Relaxed structures from a DFT study of a Si dangling bond (backed by one Ge, one O and one Si) near the interface of SiO2 on Si0.5Ge0.5(001) strained to Si

They can include metastable forms and reference structures, such as a clean host or a free molecule. Learned potentials proposed many of the starting structures, and made any amorphous part.

A periodic cell (Ge88H11O138Si178, charge -1), relaxed in HSE06:
415
Lattice="10.8886 10.8886 0 -10.8886 10.8886 0 0.5626 0.159 30.5215" pbc="T T T"
O -8.017 8.146 0.168
O 2.866 8.163 0.157
O -2.495 2.662 0.295
Si -9.363 12.197 0.31
O -2.515 13.551 0.285
Si 1.702 7.078 0.605
Si 3.944 9.314 0.648
Si 4.41 15.042 0.642
Si -6.498 15.062 0.641
Si 1.701 17.966 0.613
Si -6.974 9.332 0.679
Si 1.328 12.102 0.719
Si -3.372 7.319 0.803
Si -1.748 9.097 0.766
Si -3.611 12.421 0.783
Si 7.308 12.418 0.783
Si -3.372 18.228 0.788
Si -1.736 19.995 0.752
Si -1.381 3.739 0.883
Si -1.446 14.664 0.864
Si 2.816 5.412 1.901
Si 2.822 16.288 1.892
Ge 0.28 2.522 2.038
Si -2.544 5.462 2.027
Ge -5.265 8.216 1.955
Ge 0.136 8.219 1.978
Ge 5.633 8.222 1.958
Si -8.167 10.919 1.958
Si 2.815 10.862 2.028
Ge -5.2 13.664 2.047
Si -2.577 16.374 2.028
Ge 0.141 19.12 1.978
Si -2.607 10.812 2.136
Si 8.316 10.819 2.136
Ge 5.727 13.672 2.051
Ge 0.119 13.509 2.18
Ge -6.671 6.765 3.333
Ge 4.214 6.775 3.328
Ge -6.708 12.24 3.338
Si 1.531 4.047 3.362
Si 1.493 9.536 3.441
Si -9.374 9.552 3.423
Ge 4.223 12.275 3.37
Si 1.549 14.96 3.396
Ge -1.167 17.677 3.44
Ge -1.187 1.301 3.503
Si -3.861 4.143 3.48
Ge -1.169 6.782 3.453
Si -4.007 9.537 3.493
Si 6.9 9.552 3.482
Si -3.887 15.025 3.467
Ge -1.262 12.151 3.569
Si -2.535 2.744 4.832
Ge 0.196 5.369 4.836
Si -8.02 8.169 4.755
Si -2.579 8.187 4.809
Si 2.88 8.173 4.766
Si -7.999 13.647 4.782
Si 2.891 13.647 4.805
Ge -5.327 16.316 4.836
Ge 5.568 16.311 4.838
Si -2.578 19.076 4.805
Ge 0.151 10.8 4.933
Ge -5.364 10.896 4.856
Ge 5.549 10.893 4.869
Si -2.577 13.646 4.86
Ge 0.185 16.274 4.851
Ge 0.152 21.691 4.909
Si -1.216 4.062 6.243
Ge -3.908 6.81 6.233
Ge 1.575 6.791 6.217
Si -6.731 9.509 6.212
Si 4.164 9.516 6.219
Ge -9.334 12.255 6.216
Ge -3.929 12.263 6.247
Ge 1.554 12.257 6.234
Ge 6.989 12.274 6.238
Si -6.697 14.966 6.229
Si -1.223 14.952 6.249
Si 4.201 14.971 6.241
Ge -3.908 17.7 6.228
Ge 1.581 17.684 6.225
Si -1.274 9.483 6.278
Si -1.268 20.381 6.264
Si -2.571 5.395 7.62
Ge -5.315 8.209 7.628
Ge 0.153 8.156 7.634
Ge 5.578 8.208 7.63
Si -8.04 10.847 7.628
Si 2.853 10.847 7.638
Si 8.301 10.857 7.649
Ge -5.304 13.656 7.647
Ge 5.597 13.651 7.644
Si -2.575 16.289 7.624
Ge 0.15 19.05 7.63
Ge 0.162 2.733 7.653
Si 2.882 5.412 7.652
Si -2.594 10.86 7.652
Ge 0.155 13.625 7.661
Si 2.88 16.298 7.659
Si 1.55 4.068 9.047
Ge -1.235 6.764 9.033
Si -3.938 9.537 9.049
Si 1.516 9.514 9.037
Si 6.955 9.539 9.048
Ge -6.704 12.247 9.014
Ge 4.192 12.249 9.016
Si -3.899 14.972 9.048
Si 6.994 14.972 9.049
Ge -1.234 17.657 9.033
Si 1.516 20.405 9.034
Ge 4.208 6.81 9.064
Ge -1.255 12.238 9.07
Ge 9.639 12.24 9.066
Si 1.55 14.955 9.052
Ge 4.208 17.699 9.066
Ge 0.157 5.38 10.449
Si -2.59 8.164 10.397
Si 8.299 8.165 10.398
Ge -5.328 10.891 10.444
Ge 5.563 10.889 10.446
Si -8.002 13.628 10.447
Si 2.888 13.626 10.449
Ge 0.155 16.271 10.45
Si 2.85 8.205 10.458
Ge 0.145 10.835 10.465
Si -2.588 13.642 10.477
Si 8.303 13.64 10.476
Ge -5.272 16.303 10.463
Ge 5.617 16.302 10.462
Si 2.849 19.095 10.456
Ge 0.146 21.724 10.464
Si -1.288 9.482 11.807
Si 9.602 9.483 11.807
Si -6.723 9.578 11.846
Si 4.166 9.577 11.847
Ge -9.323 12.233 11.849
Si -1.226 4.07 11.873
Si 4.226 4.072 11.854
Ge -3.878 6.806 11.869
Ge 1.544 6.772 11.855
Ge 1.567 12.231 11.85
Ge -3.973 12.286 11.883
Ge 6.918 12.286 11.883
Si -1.227 14.96 11.873
Si 4.227 14.961 11.854
Ge -3.878 17.695 11.87
Ge 1.544 17.662 11.855
Ge 0.178 2.721 13.247
Ge 0.068 8.119 13.21
Ge -5.313 8.242 13.187
Ge 5.576 8.241 13.189
Si -2.657 10.799 13.175
Si 8.232 10.798 13.175
Ge 0.178 13.609 13.246
Ge 0.068 19.008 13.21
Si -2.541 5.411 13.287
Si 2.922 5.403 13.257
Si -8.019 10.885 13.323
Si 2.87 10.883 13.325
Si -2.542 16.3 13.287
Si 2.922 16.292 13.256
Ge -5.336 13.683 13.372
Ge 5.553 13.682 13.371
Ge -1.275 12.136 14.501
Ge 9.613 12.136 14.501
Si 1.593 4.06 14.637
Ge 4.264 6.852 14.625
Si 1.463 9.445 14.554
Si 1.594 14.948 14.635
Ge 4.264 17.742 14.624
Si 1.463 20.335 14.553
Si -3.978 9.533 14.654
Si 6.911 9.533 14.655
Si -3.87 15.033 14.732
Si 7.019 15.033 14.731
Ge -1.25 6.781 14.759
Ge -6.723 12.284 14.827
Ge 4.166 12.284 14.827
Ge -1.249 17.67 14.759
Si 0.053 10.722 15.862
Si 0.053 21.611 15.861
Si 2.801 8.169 15.973
Si -2.516 13.544 15.952
Si 8.372 13.545 15.952
Si 2.801 19.059 15.972
Ge 0.25 5.378 16.067
Ge -5.068 5.716 16.114
Ge 5.821 5.715 16.116
Si -2.64 8.234 16.077
Si 8.248 8.233 16.077
Ge 0.25 16.266 16.066
Si 3.009 2.993 16.219
Ge -5.266 10.878 16.167
Ge 5.622 10.878 16.169
Si 3.008 13.881 16.218
O 1.081 0.877 16.591
O 1.081 11.764 16.593
Si -0.81 3.611 17.222
Si -0.81 14.498 17.222
Si 4.231 4.602 17.349
Si 4.231 15.491 17.346
Si 1.828 6.573 17.384
Si -6.903 9.601 17.36
Si 3.986 9.599 17.361
Si -1.458 9.75 17.352
Si 9.43 9.75 17.35
Si -3.572 12.054 17.407
Si 7.317 12.054 17.407
Si 1.828 17.461 17.381
Si 0.798 2.008 17.715
O 2.289 2.659 17.709
Si 0.798 12.895 17.717
O 2.289 13.548 17.709
Ge -3.947 7.18 17.782
Ge 6.943 7.179 17.784
O 3.07 5.635 17.901
O -2.47 10.934 17.897
O 8.418 10.935 17.896
O 3.07 16.524 17.898
H -7.812 10.562 18.042
H 3.076 10.559 18.043
H -1.243 4.018 18.569
O -5.869 14.858 18.625
H -1.243 14.908 18.569
O 5.022 14.86 18.621
O 1.101 7.197 18.698
O -0.896 8.948 18.668
O -4.076 12.903 18.705
O 6.815 12.905 18.705
O 1.1 18.084 18.695
O -0.897 19.835 18.666
Si -5.55 8.555 18.9
Si 5.34 8.555 18.899
O 0.318 1.236 19.051
O 0.321 12.124 19.055
O -3.339 4.477 19.42
Si -0.251 7.67 19.432
Si -4.563 14.291 19.376
Si 6.327 14.294 19.374
O -3.339 15.362 19.419
Si -0.251 18.557 19.43
O -1.291 6.417 19.479
O -1.292 17.304 19.48
Si -2.87 6.025 19.662
O -4.952 9.849 19.736
O 5.937 9.852 19.732
Si -2.87 16.91 19.664
O -6.125 7.536 20.056
O 4.77 7.536 20.058
Si 0.043 1.26 20.637
Si 0.041 12.145 20.64
O 0.168 8.16 20.914
O -5.035 13.992 20.875
O 5.852 13.996 20.872
O 0.17 19.048 20.909
O -1.544 12.089 21.014
O 9.347 12.095 21.014
O 0.686 2.625 21.175
O -3.135 6.317 21.25
Si -5.24 10.415 21.23
Si 5.649 10.419 21.225
O -10.179 10.796 21.242
O 0.709 10.794 21.247
O 0.679 13.51 21.183
O -6.234 11.681 21.286
O 4.655 11.685 21.282
O -3.134 17.196 21.253
O -7.619 13.867 21.521
O 3.266 13.865 21.513
Si -6.308 7.681 21.663
Si 4.584 7.686 21.664
Si -6.164 13.234 21.737
Si 4.723 13.238 21.732
O -3.838 10.903 21.837
O 7.051 10.909 21.83
O 1.611 4.983 21.911
Si 0.052 9.452 21.876
O 1.612 15.868 21.907
Si 0.052 20.342 21.868
O 3.062 7.284 22.014
O 3.059 18.168 22.016
Si 1.797 3.365 22.074
O -5.942 9.211 22.064
O 4.946 9.218 22.061
O -1.528 9.723 22.121
O 9.36 9.724 22.11
Si -2.286 11.151 22.12
Si 8.604 11.153 22.115
Si 1.796 14.25 22.072
O -5.342 6.696 22.489
O 5.554 6.709 22.495
Si -3.852 6.117 22.694
Si -3.851 17.005 22.698
Si 2.345 6.091 22.834
Si 2.338 16.976 22.834
O -3.901 4.561 23.154
O -3.912 15.451 23.164
O 0.784 9.171 23.276
O -5.663 13.41 23.265
O 5.219 13.42 23.261
O 0.783 20.062 23.268
O 1.532 2.841 23.571
O 3.487 5.268 23.625
O -2.149 11.841 23.563
O 8.738 11.836 23.56
O 1.538 13.729 23.573
O 3.473 16.154 23.637
O 1.344 6.71 23.93
O -3.143 6.963 23.877
O 1.325 17.594 23.918
O -3.129 17.845 23.878
Si -4.688 14.385 24.116
Si 6.205 14.388 24.106
H 1.946 3.268 24.326
H 1.972 14.148 24.321
Si 0.676 8.08 24.459
Si 0.68 18.973 24.452
O -0.852 7.769 24.788
O -0.847 18.674 24.798
O 7.207 13.444 24.942
Si -2.79 12.099 25.015
Si 8.098 12.097 25.011
O -3.675 13.45 24.95
Si 3.913 5.119 25.166
Si -2.287 7.23 25.225
O -5.574 15.219 25.179
O 5.33 15.233 25.17
Si 3.922 16.009 25.171
Si -2.277 18.118 25.227
O -3.692 10.81 25.443
O 7.198 10.807 25.445
O 1.426 19.527 25.746
O 2.707 4.242 25.805
O 4.069 6.57 25.838
O 1.395 8.645 25.768
O 2.741 15.104 25.824
O 4.063 17.457 25.85
O -2.141 5.828 26.032
O -1.554 12.341 26.024
O 9.33 12.349 26.017
O -2.121 16.717 26.037
O -2.931 8.377 26.177
O 7.956 8.368 26.18
O -5.444 8.829 26.225
O 5.446 8.831 26.232
Si -4.006 9.564 26.441
Si 6.888 9.559 26.441
H -8.043 10.62 26.409
H 2.847 10.612 26.4
O 0.773 2.681 26.675
O 0.788 13.554 26.682
Si -6.334 7.664 26.937
Si 4.559 7.656 26.933
Si -8.734 9.443 26.945
Si 2.159 9.438 26.949
Si 2.046 3.567 27.121
Si 2.057 14.445 27.132
Si -0.719 2.232 27.156
Si -0.711 13.119 27.155
O -1.507 3.618 27.494
Si -1.88 5.199 27.505
O -1.493 14.505 27.494
Si -1.881 16.084 27.509
O -7.632 8.4 27.562
O 3.259 8.392 27.559
O -7.712 13.525 27.777
O 3.17 13.518 27.837
O -3.984 10.19 27.936
O 6.92 10.179 27.94
O -5.545 15.035 27.948
O 5.344 15.051 27.934
O -5.461 6.841 28.033
O 5.427 6.83 28.03
O 1.054 20.808 28.025
O 1.646 4.761 28.115
O 1.091 9.937 28.058
O 1.641 15.64 28.118
O -0.654 6.044 28.173
O -0.664 16.92 28.205
O -3.248 5.383 28.34
O -5.503 12.356 28.336
O 5.414 12.356 28.288
O -3.251 16.261 28.336
O 10.343 12.048 28.357
O -0.529 12.057 28.37
Si 4.609 13.732 28.537
Si -6.319 13.73 28.557
Si -4.836 16.338 28.614
Si 6.059 16.352 28.612
Si -4.724 11.12 29.041
Si 6.184 11.129 29.025
Si 0.606 5.536 29.072
Si 11.018 10.742 29.075
Si 0.139 10.752 29.082
Si 0.607 16.414 29.082
O -0.964 9.74 29.709
O 9.9 9.725 29.686
O 1.442 6.717 29.794
O 5.119 10.226 29.848
O 1.442 17.589 29.805
H -3.096 7.247 29.892
O -5.754 10.191 29.866
H -3.108 18.139 29.884
O -3.611 11.789 29.995
O 7.275 11.805 29.993
O -0.012 4.515 30.132
O -6.525 14.111 30.113
O 4.428 14.057 30.111
O 0.017 15.364 30.143
O 5.795 5.399 30.218
O 5.788 16.278 30.213
H 2.499 13.149 30.254
O -9.939 11.183 30.375
O 0.972 11.217 30.379
